Relaxed structures: R-3c NdAlO3(0001) on R-3c Al2O3(01-12)

2 cells of NdAlO3(0001) on 2 of Al2O3(01-12), with [2-1-10] along [01-1-1]; the film is strained by +3.1% and −3.8% in the plane and +0.4% along its normal. The learned potential PET-MAD placed the film on the substrate, for up to three pairs of terminations. DFT then relaxed up to 6 Å on each side of the interface, with the rest of the substrate held and the rest of the film rigid, and the same atoms of each slab alone.

The strained slab of R-3c NdAlO3(0001) alone (18 Al, 18 Nd and 54 O atoms), relaxed in r2SCAN+rVV10:
90
Lattice="0 5.1145 0 -9.4981 0 0 0 0 33.6" pbc="T T F"
O -9.43 1.981 6.797
Nd -2.144 2.239 7.094
O -2.173 4.582 7.296
O -4.295 1.22 7.371
Al -8.679 2.083 8.307
Al -3.714 4.883 8.266
O -3.301 3.23 9.137
O -8.094 0.678 9.175
Nd -5.403 2.112 9.198
O -7.628 3.199 9.175
O -5.359 4.74 9.247
O -0.75 2.316 9.252
Nd -0.778 4.733 9.352
O -2.861 0.669 9.554
Al -7.036 4.652 10.181
Al -2.326 2.172 10.385
O -6.425 0.968 11.295
O -1.757 3.632 11.333
O -3.91 2.044 11.444
Nd -8.583 2.105 11.448
O -8.659 4.519 11.38
Nd -4.001 4.664 11.431
O -1.283 1.088 11.512
O -6.175 3.539 11.46
Al -5.512 2.13 12.473
Al -0.762 4.698 12.491
O -4.858 0.718 13.528
O -0.109 3.275 13.528
O -9.371 0.736 13.606
Nd -2.363 2.137 13.57
O -7.095 2.25 13.572
O -4.622 3.294 13.606
Nd -7.112 4.694 13.57
O -2.346 4.807 13.572
Al -8.695 2.122 14.645
Al -3.946 4.679 14.645
O -3.267 0.949 15.682
O -0.795 1.993 15.719
Nd -5.537 2.106 15.72
O -8.016 3.506 15.682
O -5.544 4.551 15.719
Nd -0.788 4.663 15.72
O -7.781 0.968 15.763
O -3.032 3.526 15.763
Al -2.364 2.121 16.799
Al -7.113 4.678 16.799
O -1.692 0.718 17.834
O -6.441 3.275 17.834
O -6.205 0.736 17.912
Nd -8.695 2.137 17.876
O -3.929 2.25 17.879
O -1.456 3.294 17.912
Nd -3.946 4.694 17.876
O -8.678 4.807 17.879
Al -5.529 2.122 18.952
Al -0.78 4.679 18.952
O -0.101 0.949 19.988
O -7.127 1.993 20.026
Nd -2.371 2.106 20.027
O -4.85 3.506 19.988
O -2.378 4.551 20.026
Nd -7.12 4.663 20.027
O -4.615 0.968 20.069
O -9.364 3.526 20.069
Al -8.717 2.104 21.125
Al -3.973 4.678 21.148
O -8.144 0.646 22.116
Nd -5.495 2.138 22.2
O -0.815 2.223 22.241
O -3.266 3.315 22.193
O -5.571 4.73 22.182
Nd -0.887 4.692 22.17
O -3.101 0.763 22.304
O -7.786 3.213 22.293
Al -7.152 4.645 23.257
Al -2.457 2.144 23.445
O -6.595 1.01 24.121
Nd -8.735 2.091 24.322
O -4.113 2.105 24.426
O -8.725 4.562 24.405
O -1.49 0.95 24.475
O -1.762 3.516 24.471
O -6.219 3.572 24.521
Nd -4.049 4.702 24.493
Al -0.811 4.703 25.328
Al -5.758 1.945 25.393
O -5.158 0.485 26.307
O -7.269 2.228 26.415
Nd -7.349 4.629 26.617
O -0.097 4.77 26.864
